Relaxed structures from a DFT study of C at the asymmetric 35.4° grain boundary (1 -4 1)/(-11 -4 5) (Σ27) in L12 Al3Sc

They can include metastable forms and reference structures, such as a clean host or a free molecule. Learned potentials proposed many of the starting structures, and made any amorphous part.

The clean boundary (291 Al and 97 Sc atoms), relaxed in r2SCAN:
388
Lattice="13.5538 0 0 -6.1608 15.6828 0 0.8633 -4.3079 32.0256" pbc="T T T"
Sc 6.777 0 0
Al -3.08 7.841 0
Sc -1.838 10.455 0.008
Al -0.605 13.066 0.014
Al -0.618 1.883 0.462
Al 0.61 4.494 0.466
Al 1.846 7.095 0.486
Al 3.096 9.725 0.485
Al 4.336 12.342 0.485
Al 5.557 14.96 0.482
Al 4.306 1.158 0.948
Sc 5.536 3.784 0.932
Al 6.77 6.402 0.928
Sc 8.014 9.006 0.971
Al -4.312 11.618 0.976
Sc -3.075 14.229 0.989
Al 9.249 0.45 1.428
Al 10.463 3.046 1.418
Al -1.85 5.672 1.434
Al 1.864 13.511 1.447
Al -0.619 8.262 1.478
Al 0.627 10.88 1.47
Sc 1.827 2.311 1.922
Sc 4.3 7.552 1.936
Al 5.559 10.167 1.948
Al 3.071 4.92 1.954
Sc 6.786 12.799 1.972
Al -5.537 15.397 1.968
Al 6.781 1.617 2.398
Al 7.98 4.211 2.409
Al 9.247 6.83 2.388
Al -3.06 9.454 2.42
Al -1.83 12.046 2.434
Al -0.601 14.696 2.414
Sc 11.701 0.866 2.875
Al -0.638 3.478 2.879
Sc 0.589 6.077 2.892
Al 1.842 8.694 2.9
Sc 3.109 11.338 2.894
Al 4.337 13.949 2.92
Al 4.326 2.681 3.311
Al 5.588 5.402 3.318
Al 3.079 0.152 3.393
Al 6.766 7.983 3.364
Al 8.009 10.633 3.397
Al -4.311 13.233 3.421
Al 9.215 2.048 3.84
Sc 10.446 4.657 3.782
Sc 1.895 15.127 3.806
Sc -0.599 9.84 3.908
Al 0.649 12.525 3.879
Al -1.834 7.257 3.983
Al 1.733 3.861 4.327
Al 0.603 1.307 4.412
Al 3.013 6.586 4.37
Al 4.315 9.122 4.368
Al 5.522 11.794 4.402
Al 6.773 14.432 4.426
Sc 9.243 8.432 4.737
Al 5.607 0.576 4.795
Al 8.015 5.827 4.836
Sc -1.836 13.675 4.787
Sc 6.696 3.241 4.922
Al -3.035 11.032 4.881
Al 11.683 2.492 5.222
Al 1.896 10.337 5.174
Al 4.177 4.396 5.323
Al 3.096 12.993 5.333
Al 10.507 -0.091 5.358
Al -0.708 5.161 5.393
Al 0.648 7.605 5.463
Al 6.74 9.57 5.722
Sc 3.19 1.76 5.81
Sc 5.533 6.924 5.813
Sc 7.991 12.297 5.808
Al -4.28 14.889 5.865
Al 8 1.032 6.208
Al 9.202 3.62 6.178
Al -0.552 11.549 6.18
Al 10.388 6.156 6.321
Al 0.697 14.158 6.278
Sc 2.016 5.195 6.812
Al 3.114 7.945 6.839
Sc 4.163 10.64 6.833
Al 5.456 13.37 6.792
Al -0.008 3.183 6.942
Sc -1.704 8.641 6.944
Sc 13.034 0.323 7.003
Al 9.203 10.135 7.027
Al 4.501 -0.61 7.16
Al 8.183 7.563 7.186
Al -2.971 12.64 7.441
Al 10.516 1.736 7.522
Al 7.155 5.139 7.477
Al 1.104 9.721 7.508
Al 4.735 3.839 7.745
Al 1.912 12.312 7.782
Sc 9.314 -0.847 7.902
Al 6.718 10.864 8.056
Al 2.061 2.376 8.214
Sc -1.301 5.66 8.44
Al 1.009 7.233 8.408
Sc 7.352 2.578 8.609
Al 9.827 4.141 8.682
Al -0.508 11.817 8.739
Al 5.924 7.561 8.791
Sc 2.244 -0.396 8.941
Al 4.716 1.26 8.897
Al 7.362 13.567 8.913
Al -2.704 10.393 9.047
Al 3.587 6.109 9.091
Al 8.417 9.094 9.287
Al -1.34 2.906 9.447
Al 1.067 4.554 9.457
Sc 4.698 12.402 9.471
Al 2.418 10.61 9.7
Al 7.089 -0.052 9.751
Al 9.627 1.44 9.885
Al -2.644 7.81 9.912
Sc -0.203 9.243 9.945
Al -1.436 14.143 9.92
Sc 8.444 6.322 10.023
Al 6.003 4.834 10.09
Al -3.861 12.613 10.173
Al 4.856 9.647 10.345
Sc 3.504 3.386 10.394
Sc 12.121 0.187 10.523
Al 1.013 1.763 10.553
Al 7.252 11.238 10.551
Al 2.329 8.119 10.708
Al 9.628 -1.18 10.877
Al -0.193 6.644 10.94
Sc 1.05 12.964 10.89
Al 10.917 5.161 10.999
Al 8.441 3.644 11.129
Al 5.993 2.157 11.255
Al -1.422 11.479 11.292
Al 3.521 0.643 11.416
Al 1.046 -0.878 11.585
Sc 4.796 7.003 11.589
Al 7.216 8.495 11.6
Sc -3.872 10.006 11.563
Al 2.295 5.524 11.833
Al 5.952 13.347 11.844
Sc -0.18 3.999 11.983
Al 3.5 11.835 12
Al 10.922 2.469 12.082
Al 1.056 10.33 12.216
Al 5.966 -0.515 12.371
Sc 8.402 1.007 12.352
Al -1.43 8.799 12.403
Al 9.676 7.307 12.507
Al 7.21 5.828 12.602
Sc -2.648 13.68 12.622
Al 4.753 4.352 12.761
Al 2.277 2.819 12.925
Al -5.107 12.196 12.858
Sc 5.962 10.678 12.994
Al -0.213 1.307 13.052
Al 3.52 9.17 13.096
Al 10.902 -0.172 13.224
Sc 1.05 7.667 13.322
Al 8.422 -1.679 13.395
Al -1.417 6.154 13.473
Sc 9.67 4.649 13.571
Al -0.17 12.536 13.594
Al 7.198 3.176 13.733
Al -2.64 11.034 13.846
Sc 4.745 1.669 13.867
Al 2.275 0.174 14.032
Al 8.42 9.508 14.001
Al 5.96 8.01 14.091
Sc 13.374 -1.329 14.215
Al 3.522 6.523 14.241
Al 1.062 5.008 14.41
Al 4.741 12.857 14.405
Al -1.412 3.508 14.537
Sc 2.288 11.353 14.586
Al 9.674 2.001 14.691
Al -0.174 9.856 14.77
Al 7.19 0.498 14.864
Sc -2.65 8.355 14.935
Al 4.745 -0.989 15.027
Al 8.434 6.845 15.049
Sc 5.973 5.349 15.191
Al -3.877 13.201 15.232
Al 3.515 3.852 15.353
Al 7.206 11.695 15.405
Sc 1.054 2.347 15.493
Al 12.135 0.836 15.639
Al 4.738 10.184 15.556
Al 2.298 8.687 15.712
Sc 9.66 -0.663 15.816
Al -0.181 7.183 15.878
Al 7.209 -2.154 16.013
Al -2.649 5.687 16.013
Al 8.437 4.191 16.147
Sc -1.403 12.038 16.209
Al 5.958 2.688 16.313
Al -3.879 10.539 16.386
Al 3.518 1.191 16.469
Sc 7.202 9.028 16.533
Al 1.05 -0.32 16.621
Al 4.742 7.523 16.672
Al 12.133 -1.827 16.794
Sc 2.284 6.026 16.834
Al -0.178 4.53 16.977
Al 3.512 12.364 16.999
Sc 10.907 3.02 17.09
Al 1.066 10.877 17.162
Al 8.431 1.519 17.256
Al -1.418 9.374 17.335
Sc 5.968 0.022 17.44
Al 9.668 7.867 17.488
Al 3.516 -1.482 17.621
Al 7.194 6.367 17.616
Al 4.735 4.852 17.784
Sc -5.117 12.704 17.81
Al 2.297 3.365 17.935
Al -0.163 1.866 18.024
Al 5.982 11.2 17.993
Al 10.896 0.341 18.179
Sc 3.512 9.706 18.159
Al 1.058 8.199 18.293
Al 8.426 -1.161 18.432
Sc -1.414 6.726 18.455
Al 9.673 5.221 18.553
Al -0.166 13.054 18.631
Sc 7.206 3.708 18.704
Al -2.646 11.547 18.801
Al 4.736 2.205 18.929
Sc 2.295 0.697 19.031
Al 8.469 10.067 18.974
Al 5.98 8.556 19.1
Al 13.363 -0.821 19.167
Al 3.503 7.023 19.264
Sc 10.904 -2.305 19.404
Al 1.046 5.547 19.424
Al -1.419 4.068 19.519
Al 9.686 2.576 19.623
Sc -0.146 10.368 19.674
Al 2.29 11.89 19.655
Al 7.2 1.045 19.81
Al -2.665 8.906 19.944
Al 4.756 -0.46 20.026
Sc 8.436 7.376 20.043
Al 2.304 -1.972 20.182
Al 5.961 5.851 20.193
Al 1.04 2.879 20.425
Sc 3.46 4.372 20.437
Al 7.21 12.253 20.441
Sc 12.128 1.369 20.462
Al 4.735 10.732 20.61
Al 9.678 -0.104 20.734
Al 2.263 9.218 20.77
Al -0.185 7.731 20.896
Al -2.661 6.213 21.026
Sc 7.207 -1.589 21.136
Al 8.45 4.731 21.086
Al -1.372 12.555 21.149
Al 5.928 3.256 21.318
Al 1.005 0.137 21.474
Al 7.243 9.612 21.473
Sc -3.865 11.188 21.503
Sc 4.753 7.989 21.631
Al 3.4 1.728 21.681
Al 12.118 -1.238 21.853
Al 2.253 6.541 21.936
Sc -0.188 5.053 22.002
Al 9.692 -2.768 22.106
Sc 8.459 2.131 22.08
Al 10.9 3.565 22.113
Al -1.371 9.934 22.14
Al 5.839 0.765 22.326
Al 1.167 11.427 22.275
Sc 3.558 -1.027 22.554
Al 7.189 6.821 22.569
Al 9.597 8.469 22.578
Al -0.161 2.281 22.739
Al 4.67 5.266 22.935
Al 10.96 0.982 22.979
Al 0.894 -2.192 23.113
Al 3.541 10.115 23.128
Sc 6.012 11.771 23.085
Al 2.332 3.814 23.235
Al 8.765 -0.442 23.287
Al -1.571 7.234 23.344
Sc 0.905 8.797 23.417
Al 7.248 4.142 23.617
Sc 9.558 5.715 23.586
Al 6.196 8.999 23.812
Al 1.538 0.511 23.97
Sc -1.058 12.222 24.124
Al 6.345 -0.937 24.244
Al 3.521 7.536 24.281
Al 7.152 1.654 24.518
Al 1.101 6.236 24.549
Al -2.259 9.639 24.503
Al 11.227 -1.265 24.585
Al 0.074 3.812 24.839
Al 3.755 11.985 24.866
Al -0.946 1.24 24.998
Sc -4.778 11.052 25.023
Sc 9.96 2.734 25.081
Al 8.264 8.192 25.083
Al 2.801 -1.995 25.234
Sc 4.093 0.735 25.192
Al 5.142 3.43 25.187
Sc 6.24 6.18 25.214
Al 7.559 -2.783 25.747
Al -2.132 5.219 25.705
Al 8.808 -0.175 25.846
Al -0.946 7.755 25.847
Al 0.257 10.343 25.817
Al 12.536 -3.514 26.161
Sc 0.265 -0.922 26.217
Sc 2.723 4.451 26.212
Sc 5.067 9.615 26.215
Al 1.516 1.805 26.303
Al 7.608 3.77 26.563
Al 8.965 6.214 26.633
Al 5.16 -1.618 26.692
Al 4.08 6.979 26.702
Al -2.251 11.466 26.668
Al -3.427 8.882 26.803
Al 6.36 1.038 26.852
Al 11.291 0.343 27.145
Sc 1.561 8.134 27.104
Sc 10.093 -2.3 27.239
Al 0.241 5.548 27.189
Al 2.649 10.799 27.231
Sc -0.986 2.943 27.288
Al 1.483 -3.058 27.599
Al 2.735 -0.419 27.624
Al 7.653 10.068 27.614
Al 3.941 2.253 27.658
Al 5.243 4.789 27.656
Al 6.523 7.514 27.699
Al 10.09 4.118 28.043
Al 7.607 -1.15 28.147
Sc 8.855 1.535 28.118
Sc 6.362 -3.752 28.219
Sc -2.19 6.718 28.243
Al -0.959 9.327 28.186
Al 12.567 -1.858 28.605
Al 0.247 0.742 28.629
Al 5.177 11.222 28.632
Al 1.49 3.392 28.662
Al 2.668 5.973 28.708
Al 3.93 8.694 28.714
Al 3.919 -2.574 29.106
Sc 5.147 0.037 29.132
Al 6.415 2.681 29.125
Sc 7.667 5.298 29.133
Al 8.894 7.897 29.147
Sc -3.445 10.509 29.151
Al 8.858 -3.321 29.612
Al 10.087 -0.671 29.592
Al 11.316 1.921 29.605
Al -0.991 4.544 29.638
Al 0.276 7.164 29.617
Al 1.476 9.757 29.628
Al 13.793 -4.022 30.057
Sc 1.471 -1.424 30.053
Al 2.698 1.208 30.077
Sc 3.956 3.823 30.09
Al 5.186 6.454 30.071
Sc 6.43 9.064 30.104
Al 8.875 3.113 30.548
Al 6.392 -2.136 30.579
Al 7.63 0.495 30.555
Al 10.106 5.703 30.592
Al -2.207 8.329 30.608
Al -0.992 10.925 30.598
Sc 11.332 -2.854 31.037
Al 12.568 -0.243 31.049
Sc 0.242 2.369 31.055
Al 1.486 4.973 31.098
Sc 2.72 7.591 31.094
Al 3.95 10.217 31.078
Al 2.699 -3.585 31.544
Al 3.92 -0.967 31.54
Al 5.16 1.65 31.541
Al 6.411 4.28 31.54
Al 7.646 6.881 31.56
Al 8.874 9.492 31.564
Al 8.861 -1.691 32.012
Sc 10.094 0.92 32.017

The guest in the perfect crystal (108 Al, 1 C and 36 Sc atoms), relaxed in r2SCAN:
145
Lattice="14.7345 0 0 -5.6671 13.6011 0 4.5337 6.8005 12.2598" pbc="T T T"
Sc -0.009 0.019 -0.001
Al 2.838 0.57 -0.001
C 10.205 0.569 0
Sc 5.684 1.12 -0.001
Sc 2.296 3.405 0
Al 5.13 3.953 -0.001
Sc 7.958 4.531 -0.001
Al 10.776 5.158 -0.001
Sc -1.128 5.672 -0.001
Al 1.709 6.234 0
Sc 4.546 6.78 0
Al 7.372 7.37 -0.001
Sc 10.197 7.959 -0.001
Al -1.7 8.506 -0.001
Sc 1.136 9.068 -0.001
Al 3.968 9.582 0
Sc 6.785 10.209 0
Al 9.614 10.787 -0.001
Sc -2.287 11.335 -0.001
Al 0.521 11.88 0
Sc 3.335 12.367 0.001
Al 1.15 1.706 2.044
Al 3.981 2.265 2.045
Al 0.583 4.544 2.048
Al 3.411 5.099 2.049
Al 6.246 5.663 2.045
Al 9.07 6.249 2.045
Al 11.909 6.816 2.048
Al 0.004 7.369 2.048
Al 2.835 7.922 2.048
Al 5.672 8.49 2.045
Al 8.498 9.076 2.045
Al 11.332 9.641 2.049
Al -0.574 10.194 2.048
Al 10.763 12.473 2.045
Al -1.142 13.033 2.044
Al 4.535 14.171 2.03
Al 13.078 1.158 2.063
Al 6.826 2.821 2.055
Al 9.645 3.447 2.064
Al 12.498 4.009 2.071
Al 2.243 10.73 2.072
Al 5.099 11.292 2.063
Al 7.917 11.917 2.054
Al 1.666 13.581 2.063
Sc 11.342 2.274 4.066
Al 14.179 2.844 4.094
Sc 2.275 3.402 4.089
Al 5.107 3.969 4.09
Sc 7.936 4.54 4.09
Al 10.776 5.112 4.094
Sc 13.614 5.682 4.105
Al 1.71 6.233 4.094
Sc 4.539 6.8 4.089
Al 7.372 7.37 4.087
Sc 10.204 7.94 4.089
Al 13.034 8.507 4.094
Sc 1.129 9.057 4.105
Al 3.967 9.628 4.094
Sc 6.806 10.2 4.09
Al 9.638 10.771 4.089
Sc -2.266 11.337 4.089
Al 0.565 11.896 4.094
Sc 3.401 12.466 4.066
Al 6.248 13.031 4.061
Sc 9.076 13.603 4.089
Al -2.829 14.17 4.087
Sc 0 14.738 4.09
Al 2.828 15.311 4.061
Al 9.636 3.403 6.121
Al 12.472 3.969 6.13
Al 15.309 4.536 6.14
Al 3.407 5.101 6.131
Al 6.24 5.671 6.13
Al 9.07 6.236 6.129
Al 11.905 6.805 6.14
Al 2.839 7.934 6.14
Al 5.671 8.503 6.129
Al 8.504 9.068 6.13
Al 11.336 9.638 6.131
Al 14.17 10.202 6.139
Al 2.271 10.77 6.129
Al 5.107 11.337 6.121
Al 7.94 11.902 6.128
Al 10.773 12.472 6.13
Al -1.13 13.037 6.13
Al 1.704 13.606 6.12
Al 4.537 14.17 6.1
Al 7.373 14.734 6.121
Al 10.206 15.303 6.13
Al -1.697 15.868 6.13
Al 1.134 16.439 6.128
Al 14.738 7.369 6.159
Sc 7.934 4.537 8.17
Al 10.765 5.096 8.164
Sc 13.602 5.664 8.193
Al 16.45 6.23 8.198
Sc 4.542 6.803 8.168
Al 7.372 7.37 8.172
Sc 10.2 7.937 8.169
Al 13.029 8.51 8.198
Sc 1.141 9.075 8.193
Al 3.978 9.645 8.164
Sc 6.808 10.204 8.17
Al 9.64 10.77 8.17
Sc 12.47 11.341 8.168
Al 0.576 11.913 8.164
Sc 3.413 12.483 8.154
Al 6.244 13.034 8.165
Sc 9.073 13.601 8.17
Al 11.906 14.171 8.171
Sc 0.003 14.74 8.169
Al 2.833 15.308 8.165
Sc 5.663 15.859 8.153
Al 8.501 16.428 8.164
Sc 11.341 17 8.169
Al -0.564 17.572 8.169
Al 6.229 5.673 10.215
Al 9.059 6.232 10.215
Al 11.867 6.782 10.197
Al 14.739 7.37 10.229
Al 2.877 7.958 10.197
Al 5.684 8.507 10.215
Al 8.514 9.066 10.215
Al 11.359 9.622 10.204
Al 14.178 10.247 10.196
Al 2.298 10.809 10.187
Al 5.117 11.346 10.212
Al 7.944 11.899 10.21
Al 10.78 12.463 10.215
Al 13.604 13.049 10.214
Al 1.708 13.617 10.212
Al 4.538 14.17 10.211
Al 7.368 14.723 10.212
Al 10.206 15.291 10.215
Al 13.032 15.877 10.214
Al 1.13 16.441 10.21
Al 3.96 16.995 10.212
Al 6.778 17.531 10.189
Al 9.633 18.092 10.196
Al 12.45 18.718 10.204
Al 13.049 8.495 12.257
Sc 15.943 9.173 12.259
Al 4.022 9.661 12.258
Al 10.761 19.846 12.258

The guest in the perfect crystal (108 Al, 1 C and 36 Sc atoms), relaxed in r2SCAN:
145
Lattice="14.7345 0 0 -5.6671 13.6011 0 4.5337 6.8005 12.2598" pbc="T T T"
Sc 0.05 0.062 0.038
Al 2.858 0.581 0.004
Sc 11.36 2.348 0.037
Al -0.544 2.88 0.008
Sc 2.281 3.41 0.003
Al 5.115 3.961 0.002
Al 10.759 5.138 0.004
Sc -1.142 5.692 0.004
Sc 4.524 6.775 0.003
Al -1.723 8.519 0.002
Sc 1.102 9.058 0.003
Al 3.905 9.556 0.018
Al 6.339 13.207 0.387
Al 3.989 2.27 2.041
Al 6.82 2.825 2.038
Al 0.569 4.55 2.045
Al 3.404 5.101 2.045
Al 6.234 5.673 2.039
Al 9.053 6.26 2.035
Al 11.884 6.83 2.041
Al -0.012 7.379 2.045
Al 2.821 7.93 2.047
Al 5.66 8.502 2.046
Al 8.471 9.1 2.028
Al 11.308 9.657 2.038
Al -0.573 10.21 2.041
Al 2.258 10.771 2.046
Al -1.118 13.038 2.035
Al 1.73 13.594 2.027
Al 13.104 1.251 2.117
Al 1.165 1.722 2.058
Al 9.631 3.421 2.053
Al 12.464 4.013 2.059
Al 5.084 11.324 2.144
Al 7.962 11.903 2.086
Al -3.959 12.48 2.054
Al 4.511 14.202 2.085
Sc 11.325 2.287 4.099
Al 14.174 2.857 4.113
Sc 2.277 3.404 4.082
Al 5.106 3.97 4.08
Sc 7.927 4.546 4.081
Al 10.753 5.121 4.082
Sc 13.589 5.686 4.082
Al 1.696 6.243 4.086
Sc 4.531 6.806 4.085
Al 7.358 7.374 4.09
Sc 10.184 7.95 4.084
Al 13.023 8.515 4.081
Sc 1.128 9.075 4.085
Al 3.958 9.634 4.103
Sc 6.799 10.195 4.116
Al 9.637 10.769 4.101
Sc -2.265 11.341 4.081
Al 0.565 11.902 4.09
Sc 3.384 12.472 4.116
Al 6.23 13.042 4.095
Sc 9.077 13.608 4.1
Al -2.821 14.168 4.081
Sc 0.009 14.733 4.084
Al 2.822 15.313 4.1
Al 9.614 3.414 6.133
Al 12.437 3.974 6.108
Al 15.297 4.54 6.093
Al 3.408 5.102 6.113
Al 6.224 5.672 6.135
Al 9.055 6.243 6.134
Al 11.884 6.81 6.114
Al 14.721 7.382 6.111
Al 2.822 7.929 6.133
Al 5.654 8.5 6.145
Al 8.499 9.062 6.14
Al 11.341 9.631 6.135
Al 14.165 10.202 6.135
Al 2.259 10.764 6.144
Al 5.094 11.338 6.146
Al 7.93 11.898 6.137
Al 10.775 12.462 6.134
Al -1.132 13.034 6.133
Al 1.684 13.606 6.14
Al 4.521 14.171 6.136
Al 7.341 14.708 6.117
Al 10.206 15.284 6.108
Al -1.697 15.864 6.115
Al 1.116 16.448 6.135
Al 8.452 16.376 8.047
Sc 13.563 5.652 8.103
Al 16.415 6.216 8.085
Sc 11.323 16.967 8.103
Sc 7.919 4.541 8.182
Al 10.747 5.097 8.171
Sc 4.499 6.798 8.201
Al 7.363 7.37 8.182
Sc 10.217 7.928 8.182
Al 13.049 8.492 8.179
Sc 15.868 9.043 8.201
Al 3.964 9.641 8.188
Sc 6.803 10.203 8.176
Al 9.637 10.759 8.172
Sc 12.469 11.331 8.181
Al 0.559 11.907 8.18
Sc 3.39 12.48 8.176
Al 6.223 13.03 8.182
Sc 9.059 13.584 8.162
Al 11.892 14.155 8.171
Sc -0.024 14.755 8.182
Al 2.812 15.309 8.172
Sc 5.642 15.862 8.162
Al -0.593 17.586 8.178
Al 9.415 17.819 10.02
Al 6.215 5.688 10.223
Al 9.072 6.234 10.221
Al 11.974 6.782 10.223
Al 14.992 7.164 10.249
Al 2.88 8.017 10.249
Al 5.688 8.517 10.219
Al 8.514 9.065 10.216
Al 11.355 9.624 10.218
Al 14.181 10.2 10.221
Al 2.264 10.802 10.219
Al 5.098 11.344 10.219
Al 7.929 11.899 10.214
Al 10.765 12.453 10.217
Al 13.586 13.049 10.221
Al 1.681 13.621 10.217
Al 4.521 14.171 10.215
Al 7.354 14.727 10.208
Al 10.196 15.252 10.202
Al 12.977 15.936 10.224
Al 1.103 16.458 10.219
Al 3.941 17.002 10.218
Al 6.745 17.553 10.203
Al 12.169 18.869 10.249
C 10.258 19.087 11.125
Al 13.095 8.463 12.237
Al 11.88 14.201 12.25
Sc 11.192 17.128 12.236
Al 14.098 17.617 12.238
Sc 8.092 19.193 12.236
Sc 10.231 7.931 12.251
Sc 12.475 11.332 12.256
Al 6.225 13.035 12.257
Sc 14.708 14.77 12.25
Sc 2.249 18.149 12.258
Al 5.128 18.704 12.251
